Relaxed structures: Fd-3m La2Sn2O7(100) on Cmc21 K2S3(010)

1 cell of La2Sn2O7(100) on 1 of K2S3(010), with [01-1] along [100]; the film is strained by −2.9% and −3.9% in the plane and +3.2% along its normal. The learned potential PET-MAD placed the film on the substrate, for up to three pairs of terminations. DFT then relaxed up to 6 Å on each side of the interface, with the rest of the substrate held and the rest of the film rigid, and the same atoms of each slab alone.

The interface (16 K, 14 La, 49 O, 24 S and 14 Sn atoms), relaxed in r2SCAN+rVV10:
117
Lattice="7.2722 0 0 0 7.3464 0 0 0 51.2" pbc="T T F"
K 7.259 7.215 6.742
K 3.628 2.218 6.894
S 1.964 4.879 7.342
S 5.305 4.864 7.35
S 3.638 6.049 7.777
S 7.269 2.369 8.694
S 1.675 1.192 9.14
S 5.589 1.197 9.136
K 0.001 5.654 9.737
K 3.631 3.748 10.011
K 3.636 0.01 11.478
K 0 2.042 11.778
S 1.663 4.859 12.326
S 5.609 4.859 12.326
S 0 6.037 12.777
S 3.636 2.363 13.648
S 1.973 1.186 14.098
S 5.3 1.186 14.098
K 3.636 5.715 14.647
K 0 3.683 14.946
K 0 0.01 16.414
K 3.636 2.042 16.713
S 1.973 4.859 17.262
S 5.3 4.859 17.262
S 3.636 6.037 17.713
S 0 2.363 18.583
S 1.663 1.186 19.034
S 5.609 1.186 19.034
K 0 5.715 19.582
K 3.636 3.631 19.87
K 3.638 7.072 21.232
K 0.003 2.348 21.553
S 1.683 4.911 22.577
S 5.594 4.911 22.578
S 3.64 2.272 22.739
S 0.003 6.092 22.887
S 1.997 1.279 23.489
S 5.284 1.279 23.49
K 0.007 3.181 25.093
K 3.642 6.376 25.078
Sn 0.005 6.535 25.588
La 3.64 3.021 25.692
O 0.008 0.941 26.335
O 1.546 5.796 26.469
O 5.735 5.809 26.479
O 3.642 1.008 26.6
O 1.707 3.001 26.896
O 5.576 3.004 26.892
O 3.641 4.754 27.416
La 1.871 0.928 28.078
La 5.415 0.929 28.076
Sn 1.839 4.54 28.205
Sn 5.443 4.542 28.205
O 0.005 4.613 28.998
O 0.006 0.898 29.458
O 2.121 6.1 29.508
O 5.16 6.101 29.509
O 2.129 3.053 29.589
O 5.156 3.053 29.587
O 3.642 0.893 30.014
La 0.007 2.703 30.91
Sn 3.643 2.717 30.928
La 0.004 6.429 30.894
Sn 3.64 6.407 30.898
O 3.64 4.568 31.788
O 2.157 2.405 32.292
O 5.139 2.397 32.28
O 0.006 4.568 32.274
O 2.146 6.74 32.282
O 5.127 6.729 32.291
O 0.005 0.895 32.766
Sn 1.824 0.895 33.663
Sn 5.46 0.896 33.662
La 1.823 4.567 33.663
La 5.46 4.571 33.662
O 3.642 0.896 34.56
O 1.502 2.397 35.045
O 5.793 2.408 35.034
O 1.491 6.729 35.033
O 5.782 6.742 35.045
O 3.641 4.568 35.051
O 0.007 4.568 35.537
Sn 0.005 2.732 36.424
La 3.643 2.732 36.423
Sn 0.006 6.405 36.423
La 3.642 6.405 36.423
O 0.004 0.895 37.31
O 3.642 0.895 37.796
O 1.491 3.056 37.813
O 5.782 3.067 37.804
O 1.502 6.071 37.802
O 5.793 6.079 37.814
O 3.641 4.569 38.288
La 1.777 0.895 39.244
La 5.505 0.896 39.238
Sn 1.81 4.567 39.205
Sn 5.484 4.57 39.188
O 0.008 4.567 40.112
O 2.135 3.012 40.5
O 5.142 3.028 40.474
O 2.133 6.124 40.498
O 5.142 6.108 40.48
O 7.271 0.896 40.726
O 3.651 0.894 40.982
Sn 3.655 2.715 41.836
Sn 3.649 6.418 41.836
La 7.253 2.766 42.209
La 7.244 6.379 42.208
O 3.486 4.566 42.529
O 5.107 2.603 43.233
O 5.099 6.538 43.238
O 2.235 2.406 43.294
O 2.23 6.715 43.299
O 6.989 4.574 43.644
O 7.203 0.896 43.874
La 4.928 4.575 44.351
Sn 1.787 0.89 44.465

The strained slab of Fd-3m La2Sn2O7(100) alone (14 La, 49 O and 14 Sn atoms), relaxed in r2SCAN+rVV10:
77
Lattice="7.2722 0 0 0 7.3464 0 0 0 32" pbc="T T F"
O 6.005 4.241 5.41
La 4.044 3.382 6.515
Sn 7.177 4.629 6.907
O 3.718 1.401 7.547
O 1.433 3.318 7.511
O 1.302 5.979 7.689
O 5.979 3.149 7.948
O 5.978 5.966 7.931
O 3.697 4.575 8.449
La 1.918 0.844 8.882
La 5.388 0.812 9.018
Sn 1.855 4.583 9.177
Sn 5.467 4.577 9.374
O 0.065 4.57 10.174
O 0.062 0.901 10.265
O 2.173 2.996 10.421
O 2.187 6.144 10.443
O 5.177 3.003 10.58
O 5.178 6.142 10.59
O 3.638 0.892 10.908
La 0.04 2.69 11.838
Sn 3.638 2.709 11.87
Sn 3.637 6.433 11.888
La 0.044 6.457 11.857
O 3.642 4.571 12.738
O 2.159 2.408 13.242
O 5.14 2.4 13.23
O 0.007 4.571 13.224
O 2.148 6.743 13.232
O 5.129 6.732 13.241
O 0.007 0.898 13.717
Sn 1.825 0.897 14.614
Sn 5.461 0.899 14.613
La 1.824 4.569 14.613
La 5.461 4.573 14.613
O 3.644 0.899 15.51
O 1.503 2.399 15.995
O 5.794 2.41 15.984
O 3.643 4.571 16.001
O 1.493 6.731 15.983
O 5.783 6.744 15.996
O 0.009 4.571 16.488
Sn 0.007 2.734 17.374
La 3.645 2.735 17.373
Sn 0.007 6.407 17.374
La 3.643 6.408 17.374
O 0.006 0.897 18.26
O 3.643 0.897 18.746
O 1.493 3.058 18.764
O 5.784 3.069 18.754
O 1.504 6.073 18.752
O 5.795 6.081 18.765
O 3.643 4.571 19.239
Sn 5.485 4.572 20.139
La 1.778 0.897 20.195
La 5.506 0.899 20.188
Sn 1.812 4.569 20.155
O 0.01 4.57 21.063
O 5.143 3.03 21.424
O 2.135 6.127 21.448
O 5.144 6.111 21.43
O 2.137 3.014 21.451
O 0 0.899 21.676
O 3.653 0.896 21.932
Sn 3.656 2.717 22.786
Sn 3.65 6.421 22.787
La 7.255 2.769 23.159
La 7.246 6.381 23.159
O 3.487 4.569 23.479
O 2.236 2.409 24.245
O 5.109 2.605 24.183
O 5.1 6.541 24.188
O 2.232 6.718 24.249
O 6.99 4.576 24.595
O 7.205 0.898 24.825
La 4.929 4.578 25.301
Sn 1.789 0.892 25.416

The interface (16 K, 14 La, 49 O, 24 S and 14 Sn atoms), relaxed in r2SCAN+rVV10:
117
Lattice="7.2722 0 0 0 7.3464 0 0 0 53.76" pbc="T T F"
S 0.013 2.17 6.601
S 1.71 1.093 7.131
S 5.565 1.124 7.112
K 7.266 5.798 7.411
K 3.621 3.394 8.029
K 3.641 7.344 9.45
K 0.001 2.008 9.653
S 5.591 4.847 10.091
S 1.674 4.85 10.093
S 7.267 6.008 10.556
S 3.635 2.368 11.507
S 1.973 1.186 11.957
S 5.3 1.186 11.957
K 3.636 5.715 12.506
K 0 3.683 12.805
K 0 0.01 14.273
K 3.636 2.042 14.572
S 1.973 4.859 15.121
S 5.3 4.859 15.121
S 3.636 6.037 15.572
S 0 2.363 16.442
S 1.663 1.186 16.893
S 5.609 1.186 16.893
K 0 5.715 17.441
K 3.636 3.683 17.741
K 3.636 0.01 19.209
K 0 2.042 19.508
S 1.663 4.859 20.057
S 5.609 4.859 20.057
S 0.002 6.037 20.527
S 3.674 2.399 21.441
S 1.984 1.195 21.728
S 5.313 1.233 22.055
K 3.688 5.778 22.228
K 0.071 3.633 22.84
K 3.229 1.585 24.411
S 1.87 5.938 24.694
S 4.915 4.601 24.945
O 0.117 3 25.614
S 3.668 6.109 25.679
K 6.731 0.117 25.833
Sn 5.916 3.333 26.92
La 1.994 3.856 26.905
O 5.532 1.536 27.613
O 2.207 1.812 27.837
O 4.352 3.976 28.06
O 0.041 3.681 28.3
O 6.908 6.594 28.326
O 2.192 5.352 28.774
La 0.338 1.259 29.239
La 3.903 1.532 29.37
Sn 0.299 5.234 29.613
Sn 3.95 5.113 29.684
O 5.747 5.143 30.552
O 5.808 1.503 30.736
O 3.663 6.768 30.788
O 3.65 3.548 30.86
O 0.686 3.73 30.934
O 0.64 6.711 30.965
O 2.14 1.49 31.367
La 5.858 3.289 32.231
Sn 2.156 3.306 32.268
Sn 2.164 7.033 32.273
La 5.811 7.06 32.252
O 2.17 5.174 33.138
O 0.687 3.011 33.643
O 3.668 3.003 33.63
O 5.808 5.174 33.625
O 0.676 7.346 33.632
O 3.657 7.335 33.642
O 5.807 1.501 34.117
Sn 0.353 1.5 35.014
Sn 3.99 1.502 35.013
La 0.353 5.172 35.014
La 3.989 5.176 35.013
O 2.172 1.502 35.911
O 4.311 0.001 36.396
O 0.031 3.002 36.396
O 4.323 3.014 36.384
O 2.171 5.173 36.402
O 0.021 7.334 36.384
O 5.809 5.174 36.888
La 2.173 3.338 37.774
Sn 5.807 3.337 37.774
La 2.171 7.011 37.774
Sn 5.808 7.01 37.774
O 5.806 1.5 38.66
O 2.172 1.5 39.147
O 0.021 3.662 39.164
O 4.312 3.672 39.154
O 0.032 6.676 39.152
O 4.323 6.684 39.165
O 2.171 5.174 39.639
La 0.297 1.494 40.531
Sn 0.328 5.185 40.5
Sn 4.01 5.183 40.524
La 4.042 1.446 40.573
O 5.812 5.178 41.415
O 0.61 6.736 41.788
O 3.547 6.689 41.788
O 0.63 3.675 41.962
O 3.795 3.711 42.04
O 5.816 1.547 42.061
O 2.237 1.587 42.287
Sn 2.07 7.052 43.136
Sn 2.202 3.382 43.172
La 5.871 3.51 43.379
La 6.019 7.112 43.632
O 1.911 5.171 44.031
O 0.731 0.432 44.403
O 3.619 7.262 44.428
O 5.251 5.139 44.911
O 5.485 1.868 45.02
O 2.761 3.014 45.135
Sn 3.731 1.398 45.745
La 3.378 5.412 45.941
O 3.459 0.128 47.16

The strained slab of Fd-3m La2Sn2O7(100) alone (14 La, 49 O and 14 Sn atoms), relaxed in r2SCAN+rVV10:
77
Lattice="7.2722 0 0 0 7.3464 0 0 0 34.56" pbc="T T F"
O 7.156 3.809 6.506
La 1.912 3.932 7.752
Sn 5.891 3.537 7.919
O 5.449 1.785 8.648
O 4.299 4.514 8.56
O 2.182 2.024 8.771
O 0.066 3.701 9.261
O 6.793 6.597 9.3
O 2.163 5.428 9.638
La 0.231 1.251 10.035
La 3.811 1.442 10.318
Sn 3.939 5.134 10.509
Sn 0.295 5.261 10.546
O 5.71 5.094 11.424
O 5.759 1.49 11.632
O 3.606 3.534 11.633
O 3.645 6.729 11.697
O 0.67 3.775 11.881
O 0.627 6.745 11.871
O 2.167 1.49 12.287
La 5.85 3.278 13.115
La 5.804 7.054 13.147
Sn 2.158 3.31 13.156
Sn 2.154 7.029 13.178
O 2.166 5.168 14.031
O 0.683 3.005 14.535
O 3.664 2.997 14.523
O 5.804 5.168 14.517
O 0.672 7.34 14.525
O 3.653 7.329 14.534
O 5.803 1.495 15.009
Sn 0.349 1.494 15.906
Sn 3.986 1.496 15.906
La 0.349 5.166 15.906
La 3.985 5.17 15.906
O 2.168 1.496 16.803
O 0.027 2.996 17.288
O 4.319 3.007 17.277
O 2.167 5.168 17.294
O 0.017 7.328 17.276
O 4.307 7.341 17.289
O 5.805 5.168 17.781
La 2.169 3.332 18.666
Sn 5.803 3.331 18.667
La 2.167 7.005 18.667
Sn 5.804 7.004 18.667
O 5.802 1.494 19.553
O 2.168 1.494 20.039
O 4.308 3.666 20.047
O 0.028 6.67 20.045
O 0.017 3.655 20.056
O 4.319 6.678 20.057
O 2.167 5.168 20.531
La 0.293 1.488 21.423
Sn 0.324 5.179 21.393
Sn 4.006 5.177 21.417
La 4.038 1.44 21.465
O 5.808 5.172 22.307
O 0.606 6.73 22.681
O 3.543 6.683 22.681
O 0.626 3.669 22.854
O 3.791 3.704 22.932
O 5.812 1.541 22.953
O 2.233 1.581 23.179
Sn 2.066 7.046 24.028
Sn 2.198 3.376 24.065
La 5.867 3.504 24.271
La 6.015 7.106 24.524
O 1.907 5.165 24.923
O 0.727 0.426 25.295
O 3.615 7.256 25.321
O 5.247 5.133 25.803
O 5.481 1.862 25.912
O 2.757 3.008 26.027
Sn 3.727 1.392 26.637
La 3.374 5.406 26.833
O 3.455 0.122 28.053

The interface (16 K, 14 La, 49 O, 24 S and 14 Sn atoms), relaxed in r2SCAN+rVV10:
117
Lattice="7.2722 0 0 0 7.3464 0 0 0 53.76" pbc="T T F"
S 0.013 2.17 6.592
S 1.71 1.093 7.123
S 5.565 1.124 7.103
K 7.266 5.798 7.402
K 3.621 3.394 8.021
K 3.641 7.344 9.441
K 0.001 2.008 9.645
S 5.591 4.847 10.083
S 1.674 4.85 10.085
S 7.267 6.008 10.547
S 3.635 2.368 11.498
S 1.973 1.186 11.948
S 5.3 1.186 11.948
K 3.636 5.715 12.497
K 0 3.683 12.797
K 0 0.01 14.264
K 3.636 2.042 14.564
S 1.973 4.859 15.112
S 5.3 4.859 15.112
S 3.636 6.037 15.563
S 0 2.363 16.434
S 1.663 1.186 16.884
S 5.609 1.186 16.884
K 0 5.715 17.433
K 3.636 3.683 17.732
K 3.636 0.01 19.2
K 0 2.042 19.5
S 1.663 4.859 20.048
S 5.609 4.859 20.048
S 7.269 6.045 20.502
S 3.577 2.402 21.29
S 1.951 1.142 21.747
S 5.282 1.266 21.721
K 3.682 5.668 22.399
K 0.159 3.628 22.739
K 3.661 1.498 24.233
S 5.971 6.265 24.609
O 1.128 3.301 25.628
S 2.776 6.022 25.724
O 4.451 3.236 25.832
K 0.577 0.83 26.065
S 4.677 6.69 26.18
La 6.381 4.118 26.666
Sn 2.746 3.647 26.781
O 2.656 1.864 27.918
O 6.494 2.145 28.044
O 1.323 4.29 28.221
O 4.244 4.193 28.298
O 6.477 5.899 28.697
La 4.595 1.929 29.224
La 0.926 2.096 29.504
Sn 0.96 5.607 29.651
Sn 4.73 5.553 29.652
O 2.845 5.848 30.321
O 2.869 2.002 30.887
O 0.705 7.203 30.87
O 4.992 7.172 30.862
O 4.992 4.115 30.988
O 0.722 4.154 30.995
O 6.486 1.979 31.46
La 2.856 0.177 32.26
Sn 6.477 0.158 32.298
La 2.878 3.763 32.322
Sn 6.483 3.784 32.346
O 6.483 5.654 33.186
O 0.698 0.468 33.689
O 4.989 0.479 33.68
O 0.709 3.483 33.678
O 5 3.491 33.69
O 2.848 5.654 33.672
O 2.848 1.981 34.164
Sn 1.03 1.982 35.061
Sn 4.666 1.98 35.061
La 1.03 5.656 35.061
La 4.666 5.652 35.061
O 6.485 1.982 35.958
O 1.352 0.48 36.444
O 4.334 0.468 36.431
O 1.363 3.493 36.432
O 4.344 3.482 36.443
O 6.484 5.653 36.449
O 2.85 5.654 36.935
Sn 2.849 0.144 37.821
La 6.484 0.144 37.821
Sn 2.848 3.817 37.822
La 6.486 3.817 37.821
O 2.847 1.98 38.708
O 6.484 1.98 39.194
O 4.334 4.141 39.211
O 1.353 4.152 39.202
O 1.364 7.164 39.212
O 4.345 7.156 39.2
O 6.484 5.654 39.686
Sn 1.068 5.655 40.539
La 1.066 1.982 40.577
La 4.628 1.98 40.616
Sn 4.654 5.652 40.584
O 2.855 5.654 41.448
O 0.736 4.137 41.886
O 0.737 7.171 41.889
O 2.823 1.979 41.992
O 4.963 4.145 42.011
O 4.964 7.161 42.009
O 6.342 1.979 42.508
Sn 6.557 0.072 43.224
Sn 6.558 3.886 43.223
La 2.79 0.11 43.499
La 2.793 3.848 43.502
O 6.233 5.652 44.192
O 0.557 0.548 44.645
O 0.564 3.412 44.64
O 2.509 5.654 44.788
O 3.007 1.979 44.905
Sn 1.339 1.979 46.111
La 0.782 5.653 46.299
O 1.297 0.342 47.172
O 1.29 3.617 47.167

The strained slab of Fd-3m La2Sn2O7(100) alone (14 La, 49 O and 14 Sn atoms), relaxed in r2SCAN+rVV10:
77
Lattice="7.2722 0 0 0 7.3464 0 0 0 34.56" pbc="T T F"
O 1.213 3.534 6.556
O 4.467 3.538 6.556
La 6.477 4.078 7.442
Sn 2.84 3.492 7.616
O 2.84 1.83 8.821
O 6.477 2.304 8.932
O 1.425 4.294 9.079
O 4.257 4.292 9.081
O 6.477 5.889 9.53
La 0.993 2.041 10.237
La 4.689 2.039 10.236
Sn 0.957 5.574 10.496
Sn 4.726 5.574 10.496
O 2.841 5.816 11.219
O 0.695 7.186 11.702
O 4.986 7.186 11.701
O 2.841 2.006 11.753
O 0.701 4.116 11.825
O 4.984 4.116 11.826
O 6.478 1.972 12.297
La 2.84 0.174 13.105
Sn 6.476 0.153 13.139
La 2.844 3.772 13.164
Sn 6.48 3.777 13.189
O 6.477 5.651 14.03
O 0.692 0.466 14.533
O 4.982 0.477 14.524
O 0.703 3.48 14.522
O 4.994 3.488 14.534
O 2.842 5.651 14.516
O 2.841 1.978 15.009
Sn 1.024 1.979 15.905
Sn 4.66 1.978 15.906
La 4.659 5.65 15.905
La 1.024 5.654 15.905
O 6.479 1.98 16.802
O 1.346 0.478 17.288
O 4.328 0.465 17.276
O 1.357 3.491 17.276
O 4.338 3.48 17.287
O 6.478 5.651 17.294
O 2.843 5.651 17.78
Sn 2.842 0.141 18.666
La 6.478 0.142 18.666
Sn 2.841 3.814 18.666
La 6.479 3.815 18.665
O 2.841 1.978 19.552
O 6.478 1.978 20.038
O 1.346 4.15 20.046
O 4.339 7.154 20.044
O 4.328 4.139 20.055
O 1.357 7.162 20.057
O 6.478 5.651 20.531
La 1.06 1.98 21.421
Sn 4.648 5.65 21.428
Sn 1.062 5.652 21.384
La 4.622 1.978 21.46
O 2.849 5.652 22.293
O 0.73 4.134 22.73
O 0.731 7.169 22.733
O 2.817 1.977 22.836
O 4.957 4.142 22.856
O 4.958 7.159 22.854
O 6.335 1.977 23.352
Sn 6.551 0.07 24.068
Sn 6.551 3.884 24.067
La 2.783 0.108 24.344
La 2.787 3.846 24.347
O 6.226 5.649 25.036
O 0.551 0.546 25.49
O 0.557 3.409 25.484
O 2.502 5.652 25.632
O 3.001 1.976 25.75
Sn 1.333 1.977 26.955
La 0.776 5.651 27.144
O 1.291 0.34 28.017
O 1.283 3.615 28.011
